Relaxed structures from a DFT study of one Kr atom in amorphous HfO2

They can include metastable forms, forms that only their symmetry keeps from distorting, and reference structures, such as a clean host or a free molecule. Many lattices were held, and may come from another functional. Learned potentials proposed many of the starting structures, and made any amorphous part.

A cell of the film with one added Kr (36 Hf, 1 Kr and 72 O atoms), relaxed in r2SCAN+rVV10:
109
Lattice="10.7295 0.3546 -0.2047 0.3523 11.1842 -0.2628 -0.1963 -0.2633 11.0769" pbc="T T T"
O 7.909 9.147 -0.255
O 10.36 8.184 -0.044
O 10.262 11.101 0.118
O 1.514 1.972 0.184
O 3.892 4.405 0.243
O 5.611 9.949 0.594
Hf 0.744 6.165 0.673
O 9.149 3.735 0.919
O 5.001 6.647 1.042
Hf 6.446 8.155 1.005
O 7.4 5.642 1.102
O 2.505 7.13 1.131
Hf 5.198 0.781 1.248
Hf 8.949 1.673 1.227
Hf 1.272 0.043 1.335
Hf 2.827 2.924 1.41
Hf 9.759 9.52 1.385
Hf 5.572 4.6 1.505
O 1.564 4.547 1.597
O 7.004 1.673 1.748
O 3.093 0.648 1.784
O 1.132 9.561 2.012
O 4.781 2.745 2.127
O 10.232 6.12 2.091
O 8.132 8.422 2.122
O 0.107 1.26 2.475
O 9.148 11.185 2.487
Hf 8.668 4.767 2.666
Hf 3.918 7.208 2.786
O 5.601 8.405 2.8
O 6.748 4.125 3.147
O 4.464 5.231 3.117
O 8.723 2.676 3.225
O 10.292 8.777 3.228
O 5.473 0.293 3.26
O 2.235 3.112 3.443
O 3.372 9.184 3.498
Hf 1.004 4.904 3.566
Hf 6.625 2.012 3.786
O 2.016 6.805 3.82
Hf 9.855 1.171 4.012
Hf 1.452 8.911 3.965
O 7.757 6.298 4.095
Hf 8.539 8.25 4.089
Hf 5.178 9.949 4.231
O 9.996 4.77 4.254
O 0.967 10.76 4.705
O 5.248 3.082 4.801
O 4.587 6.993 4.777
Hf 5.84 5.173 4.869
O 6.994 9.307 4.899
Hf 3.307 3.237 5.101
O 8.068 1.207 5.214
O 9.918 7.263 5.277
O 1.939 4.782 5.356
O 7.69 3.907 5.643
O 9.347 9.674 5.639
O 5.686 0.553 5.665
O 10.451 2.198 5.748
Hf 8.802 5.699 5.901
Hf 2.951 6.507 5.878
O 2.843 1.511 5.963
O 1.902 8.415 5.951
O 4.427 9.91 6.135
Hf 7.74 10.818 6.126
O 4.266 4.863 6.169
O 6.845 6.123 6.53
Hf 1.057 0.526 6.731
Hf 8.796 2.756 6.81
Hf 10.579 8.543 6.817
O 9.916 4.46 7.099
Hf 4.437 0.581 7.281
O 1.245 6.615 7.447
O 4.111 7.434 7.367
O 0.795 9.942 7.535
O 2.892 11.082 7.564
O 9.425 6.932 7.708
O 8.563 0.825 7.754
Kr 1.915 3.655 7.805
Hf 2.962 9.049 7.852
O 6.612 10.943 7.86
O 5.722 2.348 8.056
Hf 5.838 6.694 8.194
O 7.041 8.367 8.287
O 3.455 1.953 8.544
O 0.494 1.175 8.641
Hf 0.203 5.351 8.557
O 9.647 9.324 8.599
O 8.129 3.354 8.665
O 4.536 5.274 9.105
O 4.258 10.3 9.131
Hf 10.449 11.187 9.075
Hf 7.119 1.483 9.186
O 7.336 6.105 9.533
Hf 8.697 7.707 9.521
O 2.587 8.035 9.481
Hf 4.561 3.293 9.569
Hf 6.086 9.671 9.595
Hf 2.408 0.753 9.778
O 1.614 5.52 10.017
O 5.236 7.73 10.018
O 9.788 5.596 10.073
O 1.545 10.415 10.155
O 8.834 1.464 10.254
Hf 8.06 4.422 10.407
Hf 3.423 6.549 10.446
O 6.248 0.342 10.593
O 6.299 3.267 10.621
O 3.915 1.658 10.892

A cell of the film with one added Kr (36 Hf, 1 Kr and 72 O atoms), relaxed in r2SCAN+rVV10:
109
Lattice="10.7295 0.3546 -0.2047 0.3523 11.1842 -0.2628 -0.1963 -0.2633 11.0769" pbc="T T T"
O 8.067 9.031 -0.302
O 10.613 8.286 -0.099
O 10.269 11.084 0.024
O 3.811 4.401 0.332
O 1.447 2.093 0.47
O 5.722 9.94 0.503
Hf 0.708 6.158 0.685
O 8.999 3.671 0.909
Hf 6.54 8.078 0.941
O 5.006 6.636 0.96
O 7.369 5.673 1.102
Hf 1.294 0.081 1.244
Hf 5.134 0.754 1.154
Hf 8.908 1.607 1.184
O 2.514 7.125 1.17
Hf 9.794 9.473 1.306
Hf 5.597 4.585 1.448
Hf 2.838 2.973 1.625
O 6.973 1.587 1.686
O 3.114 0.704 1.79
O 1.569 4.569 1.771
O 4.825 2.708 2.032
O 1.146 9.63 1.971
O 8.197 8.343 2.105
O 10.272 6.087 2.223
O 0.093 1.211 2.443
O 9.133 11.114 2.392
Hf 8.723 4.694 2.69
Hf 3.991 7.168 2.737
O 5.653 8.389 2.698
O 6.786 4.066 3.115
O 4.58 5.229 3.105
O 5.454 0.251 3.197
O 8.716 2.577 3.201
O 10.361 8.704 3.17
O 3.418 9.106 3.368
Hf 6.641 1.972 3.724
O 2.39 3.283 3.704
Hf 1.023 4.939 3.729
Hf 9.88 1.041 3.947
O 2.146 6.69 3.899
Hf 1.508 8.879 3.877
O 7.845 6.199 4.115
Hf 8.626 8.143 4.068
Hf 5.197 9.906 4.149
O 10.042 4.638 4.298
O 1.065 10.7 4.623
O 4.735 7.027 4.746
O 5.284 3.062 4.825
Hf 5.957 5.177 4.829
O 7.026 9.213 4.834
O 8.089 1.099 5.147
O 10.045 7.135 5.264
Hf 3.394 3.3 5.423
O 10.588 2.065 5.59
O 9.414 9.544 5.628
O 5.679 0.348 5.669
O 7.869 3.81 5.701
O 1.839 8.363 5.848
O 1.883 4.773 5.893
Hf 3.083 6.6 5.889
O 3.955 10.079 5.881
Hf 8.938 5.582 6.003
Hf 7.814 10.724 6.061
O 2.937 1.556 6.169
O 4.398 4.959 6.213
O 6.962 6.09 6.515
Hf 1.224 0.463 6.631
Hf 9.04 2.631 6.818
Hf 10.717 8.417 6.788
O 10.195 4.31 7.055
Hf 4.466 0.326 7.316
O 4.171 7.6 7.309
O 0.936 9.922 7.502
O 1.656 6.764 7.558
O 8.539 0.792 7.706
O 9.845 6.698 7.759
O 6.749 10.963 7.811
Hf 2.928 9.124 7.906
Hf 1.087 4.948 8.051
Hf 5.876 6.766 8.113
O 2.566 0.236 8.199
O 5.143 2.178 8.182
O 7.205 8.336 8.209
O 0.186 1.241 8.304
O 7.962 3.329 8.546
O 9.761 9.239 8.523
O 4.629 9.982 8.518
O 2.382 3.324 8.6
Hf 10.336 11.128 8.964
Hf 6.969 1.573 9.079
O 4.439 5.437 9.087
O 7.322 6.063 9.37
Hf 4.277 3.476 9.538
Hf 8.897 7.533 9.46
Hf 1.882 1.472 9.645
O 2.666 8.301 9.646
Hf 6.271 9.63 9.555
Kr 10.566 3.665 9.818
O 1.566 5.616 9.972
O 5.352 7.743 9.981
O 1.479 10.834 10.013
O 8.659 1.376 10.188
Hf 7.928 4.474 10.385
O 6.087 0.417 10.476
O 9.464 5.846 10.531
Hf 3.388 6.682 10.452
O 3.677 1.688 10.554
O 6.13 3.385 10.551

A cell of the film (36 Hf and 72 O atoms), relaxed in r2SCAN+rVV10:
108
Lattice="10.7295 0.3546 -0.2047 0.3523 11.1842 -0.2628 -0.1963 -0.2633 11.0769" pbc="T T T"
O 10.433 8.032 -0.138
O 10.271 11.055 -0.047
O 1.219 2.118 0.387
O 3.854 4.487 0.426
O 5.708 9.946 0.497
Hf 0.709 5.982 0.599
O 9.124 3.597 0.891
Hf 6.534 8.121 0.922
Hf 1.612 11.192 0.91
O 5.088 6.62 1.011
O 7.475 5.519 1.13
Hf 5.094 0.735 1.204
Hf 8.927 1.557 1.189
Hf 9.747 9.415 1.219
O 2.526 6.962 1.254
Hf 2.81 2.914 1.502
Hf 5.658 4.587 1.55
O 3.037 0.756 1.741
O 6.957 1.561 1.67
O 1.499 4.438 1.738
O 1.087 9.465 1.727
O 8.202 8.232 2.041
O 4.792 2.731 2.087
O 10.275 6.041 2.177
O 9.082 11.029 2.309
O 0.074 1.048 2.45
Hf 8.786 4.593 2.687
O 5.684 8.415 2.69
Hf 4.028 7.199 2.784
O 6.86 3.935 3.145
O 10.306 8.708 3.104
O 3.369 9.222 3.081
O 5.4 0.206 3.215
O 8.771 2.488 3.213
O 4.916 5.437 3.318
Hf 6.596 1.872 3.697
Hf 1.054 4.977 3.674
Hf 1.502 8.793 3.658
O 2.493 3.455 3.757
O 2.21 6.652 3.878
Hf 9.787 0.888 3.976
Hf 8.581 8.111 4.026
O 7.893 6.105 4.13
Hf 5.063 9.771 4.22
O 10.134 4.613 4.323
O 1.132 10.649 4.338
O 4.452 7.726 4.829
O 6.991 9.129 4.852
O 7.913 0.934 5.029
O 5.339 3.013 4.96
Hf 6.222 4.944 4.967
O 10.004 7.166 5.222
Hf 3.426 3.478 5.493
O 9.386 9.622 5.519
O 5.512 0.143 5.742
O 10.55 1.763 5.706
O 1.615 8.343 5.654
O 7.971 3.77 5.768
O 3.58 10.306 5.804
Hf 9.051 5.557 6.014
Hf 3.071 6.869 6.016
O 1.957 4.956 6.144
O 4.506 5.223 6.092
Hf 7.72 10.665 6.067
O 2.928 1.73 6.195
Hf 1.464 0.227 6.363
O 7.066 6.044 6.596
Hf 10.677 8.518 6.69
Hf 9.201 2.614 7.012
O 10.287 4.328 7.156
Hf 4.357 0.386 7.377
O 0.895 10.023 7.446
O 4.113 7.745 7.539
O 8.456 0.779 7.688
O 9.883 6.747 7.689
O 1.644 7.094 7.733
O 6.659 10.981 7.847
Hf 1.082 5.119 8.121
Hf 5.854 6.745 8.144
O 2.443 0.377 8.198
O 5.034 2.207 8.196
O 7.165 8.337 8.192
Hf 2.722 9.225 8.404
O 10.625 1.856 8.453
O 9.714 9.262 8.474
O 7.99 3.31 8.599
O 4.501 10.078 8.605
O 2.273 3.429 8.714
Hf 10.243 11.185 8.958
Hf 6.873 1.598 9.101
O 4.466 5.423 9.105
Hf 8.892 7.506 9.372
O 7.379 6.09 9.492
Hf 6.228 9.654 9.545
Hf 1.667 1.632 9.593
Hf 4.242 3.479 9.629
O 1.495 10.763 9.906
O 1.705 5.64 9.993
O 5.36 7.74 9.992
O 9.831 5.381 10.118
O 2.682 8.363 10.097
O 8.492 1.289 10.225
Hf 8.079 4.38 10.375
O 5.91 0.455 10.465
O 6.136 3.354 10.523
Hf 3.458 6.622 10.574
O 3.502 1.823 10.658
O 7.867 8.816 10.719

A cell of the film with one added Kr (36 Hf, 1 Kr and 72 O atoms), relaxed in r2SCAN+rVV10:
109
Lattice="11.1185 0.2021 -0.3228 0.2036 11.0423 -0.1476 -0.3226 -0.1472 10.8164" pbc="T T T"
O 10.061 9.788 -0.143
O 3.526 7.07 -0.001
Hf 1.094 1.38 0.192
O 1.978 3.373 0.201
Hf 8.476 8.473 0.343
O 5.098 10.287 0.325
Hf 5.114 8.201 0.417
Hf 6.866 5.351 0.548
O 0.127 5.472 0.584
O 8.184 1.416 0.73
O 1.791 10.382 0.659
Hf 2.192 5.705 0.763
O 8.651 4.402 0.884
Hf 3.943 2.898 0.975
Hf 6.585 0.28 1.091
Hf 0.555 8.799 1.188
O 8.093 6.715 1.397
Hf 9.532 2.68 1.537
O 5.839 3.91 1.54
O 10.97 1.264 1.618
O 5.541 6.542 1.613
O 10.121 7.945 1.581
Hf 3.532 10.878 1.561
O 7.021 9.203 1.744
Hf 9.861 5.892 1.805
O 3.432 4.648 1.935
O 4.907 1.31 2.049
O 3.951 8.874 2.034
O 1.757 7.197 2.085
O 2.276 1.607 2.165
O 10.777 4.112 2.401
O 7.115 0.439 3.089
Hf 5.074 5.3 3.119
O 0.899 9.452 3.153
O 8.937 2.587 3.504
Hf 2.739 8.357 3.595
O 3.032 10.642 3.584
Hf 0.932 0.651 3.709
O 9.489 5.833 3.8
Hf 7.204 9.614 3.768
O 10.297 11.153 3.909
Hf 5.474 1.396 4.036
O 6.903 5.496 4.03
O 4.01 6.779 3.993
O 9.003 8.513 4.108
O 5.138 3.452 4.22
Kr 2.069 4.476 4.167
Hf 10.306 3.932 4.415
O 5.489 10.521 4.529
Hf 10.825 9.305 4.562
O 0.457 2.203 4.83
O 1.122 7.533 5.007
Hf 8.233 6.819 5.076
O 6.551 8.103 5.053
Hf 8.87 1.256 5.198
O 6.945 1.917 5.228
O 3.792 1.607 5.304
O 3.625 8.76 5.448
Hf 6.872 3.979 5.464
O 8.027 10.53 5.455
O 1.514 10.753 5.551
O 10.866 5.197 5.831
Hf 3.675 10.721 5.755
O 4.808 5.215 5.891
O 8.862 3.393 5.951
Hf 4.714 7.17 6.076
Hf 3.951 3.388 6.271
O 7.435 5.597 6.527
Hf 1.278 6.105 6.454
O 10.618 9.698 6.475
O 10.064 1.416 6.857
O 8.591 7.785 6.929
Hf 7.128 9.438 6.923
O 5.854 3.297 7.047
O 2.33 4.297 7.042
O 3.053 6.92 7.291
O 5.477 10.536 7.388
O 6.009 7.712 7.548
O 2.971 10.982 7.631
Hf 0.684 -0.001 7.708
O 0.257 6.964 7.921
O 3.825 2.376 8.044
Hf 9.527 3.012 8.109
O 8.503 10.064 8.165
Hf 7.473 6.441 8.386
Hf 10.321 8.963 8.381
O 1.305 9.255 8.494
O 8.934 4.939 8.569
O 7.755 2.043 8.724
O 0.105 3.854 8.66
O 1.136 1.605 8.931
Hf 2.155 3.393 8.943
O 10.717 11.017 8.949
Hf 5.712 2.872 8.978
Hf 10.695 5.857 9.112
Hf 2.324 7.634 9.054
Hf 4.336 10.842 9.107
O 3.956 8.823 9.344
O 6.432 4.767 9.384
O 9.062 7.37 9.432
O 1.757 5.47 9.495
Hf 8.623 0.42 9.788
O 5.479 1.213 10.128
O 4.027 3.677 10.077
O 9.959 2.241 10.178
O 6.493 7.267 10.206
O 0.531 7.619 10.28
O 7.321 10.075 10.317
O 2.929 0.941 10.686

A cell of the film with one added Kr (36 Hf, 1 Kr and 72 O atoms), relaxed in r2SCAN+rVV10:
109
Lattice="11.1185 0.2021 -0.3228 0.2036 11.0423 -0.1476 -0.3226 -0.1472 10.8164" pbc="T T T"
O 3.319 0.94 -0.095
O 10.138 9.806 -0.102
O 3.411 7.022 0.082
O 11.153 5.764 0.236
Hf 1.147 1.327 0.278
O 1.992 3.342 0.281
Hf 8.527 8.451 0.386
O 5.188 10.145 0.375
Hf 5.059 8.068 0.471
Hf 6.975 5.288 0.695
O 1.817 10.346 0.701
O 8.26 1.411 0.852
Hf 2.082 5.665 0.887
Hf 3.926 2.826 1.003
Hf 6.664 0.21 1.144
O 8.686 4.36 1.228
Hf 0.597 8.789 1.256
O 5.735 3.856 1.407
O 8.152 6.72 1.493
Hf 9.702 2.648 1.62
Hf 3.597 10.786 1.551
O 5.548 6.472 1.656
O 10.13 8.001 1.665
O 7.106 9.184 1.805
Hf 9.937 5.927 1.912
O 4.97 1.221 2.004
O 3.341 4.596 2.03
O 3.915 8.793 2.05
O -0.001 1.016 2.118
O 2.418 1.562 2.17
O 1.692 7.18 2.174
O 11.047 4.187 2.305
O 7.149 0.408 3.133
Hf 4.965 5.267 3.17
O 0.906 9.502 3.214
O 3.134 10.594 3.602
O 9.483 2.662 3.737
Hf 2.722 8.379 3.692
Hf 1.112 0.618 3.811
Hf 7.247 9.572 3.813
O 9.646 5.79 3.914
Hf 5.402 1.327 4.013
O 4.814 3.332 4.002
O 4.021 6.836 3.99
O 6.843 5.298 4.069
O 10.249 0.243 4.245
O 8.978 8.426 4.187
Hf 10.922 4.061 4.335
Hf 10.736 9.357 4.608
O 5.566 10.482 4.626
O 1.723 4.9 4.678
O 1.263 2.385 4.803
O 6.895 2.055 5.004
O 1.045 7.669 5.022
O 6.534 8 4.984
Hf 8.158 6.651 5.078
Hf 8.854 1.408 5.235
Hf 3.048 3.475 5.332
O 3.824 1.547 5.398
O 3.705 8.738 5.512
O 8.107 10.58 5.459
O 4.54 5.062 5.627
O 1.68 10.798 5.647
Hf 6.427 3.912 5.697
Hf 3.824 10.703 5.908
Hf 4.752 7.085 6.034
O 10.818 5.034 6.079
O 8.439 3.381 6.226
Hf 1.241 6.105 6.266
O 10.666 9.759 6.529
O 6.992 5.673 6.575
O 10.239 1.614 6.746
O 8.512 7.692 6.893
Hf 7.189 9.465 6.929
O 2.429 3.959 7.124
O 2.889 6.936 7.128
O 5.54 3.034 7.266
O 5.517 10.538 7.416
O 5.985 7.86 7.536
Hf 0.769 0.051 7.731
O 2.892 0.126 7.898
Hf 9.424 3.136 7.94
O 0.26 7.003 7.919
O 8.548 10.049 8.204
O 8.921 5.098 8.392
Hf 7.456 6.539 8.392
Hf 10.411 9.008 8.433
O 1.412 9.301 8.505
Kr 4.543 5.574 8.67
O 7.923 1.967 8.752
O 0.005 3.804 8.868
O 10.769 11.057 8.947
O 1.189 1.592 9.019
Hf 2.01 3.409 9.008
Hf 2.276 7.581 9.024
Hf 5.981 2.745 9.107
Hf 10.669 5.914 9.067
Hf 4.41 10.697 9.2
O 9.072 7.445 9.43
O 3.965 8.69 9.37
O 1.71 5.44 9.55
O 6.795 4.5 9.631
O 3.974 3.128 9.832
Hf 8.72 0.398 9.894
O 5.621 1.014 10.088
O 6.529 7.174 10.257
O 0.541 7.676 10.279
O 10.037 2.167 10.442
O 7.425 10.032 10.376

A cell of the film with one added Kr (36 Hf, 1 Kr and 72 O atoms), relaxed in r2SCAN+rVV10:
109
Lattice="11.1185 0.2021 -0.3228 0.2036 11.0423 -0.1476 -0.3226 -0.1472 10.8164" pbc="T T T"
O 3.485 6.876 -0.033
O 10.133 9.771 -0.006
Hf 1.144 1.241 0.204
O 2.026 3.275 0.152
Hf 5.023 8.081 0.403
O 5.203 10.162 0.4
O 0.109 5.394 0.51
Hf 8.5 8.519 0.471
Hf 4.024 2.753 0.743
Hf 6.926 5.417 0.661
O 1.871 10.25 0.68
Hf 2.139 5.541 0.808
O 8.292 1.385 0.936
O 8.663 4.374 0.896
Hf 6.66 0.301 1.227
Hf 0.612 8.718 1.236
O 5.795 3.858 1.333
Hf 9.72 2.694 1.516
O 8.108 6.762 1.5
O 10.169 7.897 1.641
Hf 3.587 10.748 1.59
O 11.048 1.137 1.686
O 5.503 6.515 1.652
Hf 9.895 5.874 1.75
O 7.202 9.31 1.925
O 3.357 4.439 1.976
O 3.941 8.717 2.048
O 4.897 1.249 2.087
O 1.754 7.066 2.117
O 2.32 1.462 2.162
O 10.928 4.163 2.34
Hf 4.975 5.218 3.064
O 0.871 9.411 3.177
O 7.088 0.526 3.268
O 9.279 2.598 3.526
O 9.299 5.651 3.635
Hf 2.708 8.199 3.633
O 3.006 10.407 3.566
Hf 1.022 0.603 3.701
Hf 7.229 9.625 3.941
Hf 5.352 1.449 4.069
O 6.743 5.389 4.105
O 3.912 6.53 4.125
O 10.154 0.22 4.161
O 4.691 3.482 4.219
O 9.037 8.489 4.236
Hf 10.476 4.141 4.375
O 1.353 4.905 4.635
Hf 10.811 9.397 4.617
O 0.903 2.38 4.742
O 5.462 10.618 4.697
O 3.393 1.474 4.985
Hf 8.792 1.41 5.128
Hf 2.64 3.426 5.051
O 1.134 7.681 5.057
O 6.814 2.181 5.172
Hf 8.435 6.705 5.179
O 6.605 8.107 5.162
O 3.708 8.643 5.441
O 8.023 10.626 5.551
O 1.486 10.713 5.573
Hf 6.463 4.137 5.713
Hf 3.58 10.6 5.669
O 9.002 3.484 5.837
O 10.335 5.789 5.777
Hf 4.773 7.024 6.168
O 4.774 5.036 6.272
Hf 1.171 6.116 6.27
O 10.62 9.703 6.547
O 7.326 5.76 6.566
O 9.974 1.411 6.865
O 2.222 3.974 6.896
Hf 7.247 9.44 7.038
O 8.635 7.812 7.09
O 2.944 6.805 7.224
Kr 4.573 2.089 7.285
O 7 3.38 7.522
O 5.964 7.75 7.644
O 3.101 10.917 7.619
Hf 0.701 -0.036 7.745
O 5.757 10.522 7.772
Hf 9.18 3.103 7.863
O 0.286 6.939 7.963
O 8.628 10.089 8.295
Hf 10.363 8.915 8.42
O -0.094 3.811 8.496
Hf 7.45 6.539 8.481
O 1.372 9.211 8.459
O 8.829 5.008 8.642
O 1.256 1.563 8.883
Hf 1.935 3.431 8.863
Hf 2.254 7.508 9.017
O 7.918 1.94 9.12
Hf 10.624 5.837 9.068
O 10.889 10.989 9.073
Hf 4.408 10.665 9.217
Hf 6.143 2.938 9.259
O 3.899 8.706 9.395
O 6.364 4.918 9.542
O 1.663 5.367 9.491
O 9.072 7.388 9.544
O 3.954 3.361 9.674
Hf 8.808 0.346 10.007
O 6.51 7.346 10.318
O 0.534 7.591 10.289
O 5.452 1.303 10.36
O 10.118 2.186 10.383
O 7.398 10.121 10.434
O 2.967 0.775 10.69

A cell of the film with one added Kr (36 Hf, 1 Kr and 72 O atoms), relaxed in r2SCAN+rVV10:
109
Lattice="11.1185 0.2021 -0.3228 0.2036 11.0423 -0.1476 -0.3226 -0.1472 10.8164" pbc="T T T"
O 3.546 6.934 0.045
O 9.996 9.981 0.238
Hf 1.172 1.31 0.302
O 2.008 3.324 0.334
Hf 8.504 8.495 0.38
O 5.2 10.158 0.362
Hf 5.135 8.083 0.45
Hf 6.898 5.275 0.561
O 0.198 5.552 0.555
O 1.852 10.332 0.711
O 8.301 1.341 0.863
Hf 2.211 5.666 0.924
Hf 3.95 2.811 1.035
O 8.645 4.268 0.966
Hf 6.667 0.235 1.111
Hf 0.555 8.828 1.229
O 8.105 6.68 1.318
O 5.78 3.835 1.408
Hf 3.631 10.771 1.538
Hf 9.867 5.863 1.646
O 10.144 7.899 1.567
Hf 9.627 2.599 1.694
O 5.591 6.45 1.652
O 7.075 9.141 1.782
O 4.984 1.217 2.041
O 3.984 8.787 2.039
O 0.004 1.078 2.106
O 2.449 1.514 2.122
O 11.035 4.156 2.14
O 3.401 4.571 2.12
O 1.769 7.22 2.149
O 7.153 0.339 3.109
Hf 5.106 5.271 3.207
O 0.882 9.554 3.171
O 9.594 5.757 3.575
Hf 2.776 8.391 3.638
O 3.141 10.565 3.597
Hf 1.193 0.702 3.773
O 9.544 2.779 3.802
Hf 7.248 9.507 3.805
Hf 5.498 1.309 4.029
O 4.95 3.332 4.033
O 4.081 6.839 3.985
Hf 10.963 4.28 4.1
O 6.976 5.298 4.117
O 9.04 8.405 4.148
O 10.311 0.395 4.351
O 1.558 2.57 4.359
Hf 10.725 9.46 4.506
O 5.584 10.446 4.623
O 1.735 4.948 4.939
O 7.029 2.074 4.96
O 1.094 7.812 4.974
Hf 8.445 6.57 5.14
O 6.644 7.999 5.1
Hf 3.215 3.479 5.349
O 3.895 1.521 5.364
Hf 8.872 1.39 5.461
O 3.663 8.723 5.548
O 8.127 10.541 5.452
O 4.681 5.083 5.647
Hf 6.572 3.916 5.739
O 10.44 5.654 5.741
O 1.708 10.958 5.677
Hf 3.832 10.703 5.913
Hf 4.745 7.082 6.055
Hf 1.164 6.346 6.234
O 8.482 3.277 6.481
O 10.722 9.695 6.453
Kr 0.259 2.607 6.559
O 7.26 5.614 6.607
Hf 7.19 9.373 6.898
O 8.629 7.72 6.968
O 5.538 2.968 7.171
O 2.724 3.602 7.228
O 2.982 6.729 7.222
O 9.707 1.18 7.336
O 5.535 10.467 7.41
O 5.974 7.731 7.563
Hf 0.812 -0.077 7.834
O 2.921 0.121 7.928
O 0.298 6.934 7.973
O 8.557 9.99 8.187
Hf 9.337 3.033 8.322
Hf 10.369 8.892 8.273
O 1.513 9.166 8.335
Hf 7.451 6.505 8.438
O 8.862 5.019 8.773
O -0.002 3.855 8.859
O 1.126 1.561 9.055
O 7.718 2.081 9.068
Hf 5.813 2.843 9.057
Hf 2.035 3.416 9.07
Hf 10.684 5.913 9.133
Hf 2.348 7.499 9.055
O 10.866 10.743 9.084
Hf 4.461 10.69 9.2
O 6.356 4.774 9.404
O 3.983 8.676 9.389
O 9.1 7.469 9.466
O 1.758 5.426 9.565
Hf 8.756 0.321 9.853
O 3.945 3.296 9.901
O 5.504 1.114 10.134
O 6.5 7.256 10.207
O 10.02 2.085 10.325
O 0.55 7.735 10.26
O 7.341 10.049 10.285
O 2.996 0.799 10.703

A cell of the film (36 Hf and 72 O atoms), relaxed in r2SCAN+rVV10:
108
Lattice="11.1185 0.2021 -0.3228 0.2036 11.0423 -0.1476 -0.3226 -0.1472 10.8164" pbc="T T T"
O 10.047 9.795 -0.147
O 3.486 7.045 0.044
Hf 1.106 1.353 0.16
O 1.95 3.365 0.183
Hf 8.458 8.469 0.338
O 5.111 10.264 0.338
Hf 5.087 8.169 0.449
Hf 6.821 5.342 0.614
O 0.095 5.481 0.575
O 1.806 10.354 0.635
O 8.203 1.42 0.734
Hf 2.147 5.666 0.828
O 8.61 4.394 0.949
Hf 3.872 2.898 1.043
Hf 6.594 0.281 1.084
Hf 0.535 8.808 1.182
O 8.061 6.719 1.421
Hf 9.582 2.683 1.504
Hf 3.539 10.856 1.549
O 11.012 1.261 1.607
O 5.739 3.92 1.596
O 10.098 7.949 1.573
O 5.479 6.523 1.675
O 7.023 9.208 1.744
Hf 9.839 5.902 1.822
O 4.911 1.302 2.037
O 2.304 1.595 2.123
O 3.264 4.581 2.123
O 1.712 7.207 2.078
O 3.946 8.856 2.062
O 10.836 4.145 2.371
O 7.123 0.441 3.083
O 0.887 9.468 3.14
Hf 4.964 5.275 3.187
O 9.059 2.538 3.491
Hf 2.696 8.358 3.603
O 3.042 10.657 3.574
Hf 0.99 0.699 3.711
O 9.465 5.804 3.808
Hf 7.193 9.617 3.76
Hf 5.466 1.393 4.024
O 6.858 5.491 4.03
O 10.155 0.172 4.092
O 3.83 6.697 4.063
O 8.993 8.517 4.093
O 5.084 3.438 4.25
Hf 10.414 3.912 4.359
Hf 10.801 9.334 4.544
O 5.496 10.523 4.521
O 0.729 2.343 4.751
O 1.109 7.588 4.991
O 6.531 8.1 5.043
Hf 8.211 6.816 5.055
Hf 8.863 1.269 5.195
O 6.954 1.955 5.178
O 3.825 1.582 5.329
O 3.642 8.759 5.429
O 8.03 10.535 5.447
Hf 6.877 3.997 5.471
O 1.551 10.789 5.558
O 11.02 5.188 5.705
Hf 3.698 10.716 5.777
O 8.893 3.41 5.93
O 4.846 5.222 5.872
Hf 4.714 7.176 6.094
Hf 3.958 3.39 6.244
Hf 1.334 6.16 6.414
O 7.462 5.601 6.534
O 10.629 9.711 6.464
O 10.104 1.432 6.817
O 2.351 4.332 6.949
O 8.597 7.794 6.906
Hf 7.147 9.425 6.919
O 5.862 3.302 7.057
O 3.084 6.929 7.326
O 5.47 10.498 7.376
O 6.021 7.7 7.56
Hf 0.705 0 7.7
O 2.989 10.98 7.655
O 0.264 6.941 7.892
O 3.811 2.426 8.04
Hf 9.536 3.012 8.079
O 8.514 10.073 8.156
Hf 7.458 6.414 8.411
Hf 10.324 8.963 8.362
O 1.308 9.242 8.478
O 0.107 3.879 8.596
O 8.93 4.928 8.576
O 7.775 2.042 8.703
O 1.139 1.626 8.909
Hf 2.149 3.42 8.927
O 10.728 11.028 8.945
Hf 5.686 2.876 8.99
Hf 10.691 5.861 9.101
Hf 2.308 7.618 9.087
Hf 4.352 10.806 9.123
O 6.425 4.754 9.437
O 9.034 7.37 9.42
O 3.943 8.793 9.378
O 1.746 5.464 9.524
Hf 8.624 0.427 9.781
O 5.506 1.182 10.089
O 4 3.66 10.125
O 9.971 2.251 10.177
O 6.462 7.244 10.235
O 0.486 7.633 10.254
O 7.319 10.073 10.307
O 2.941 0.92 10.671
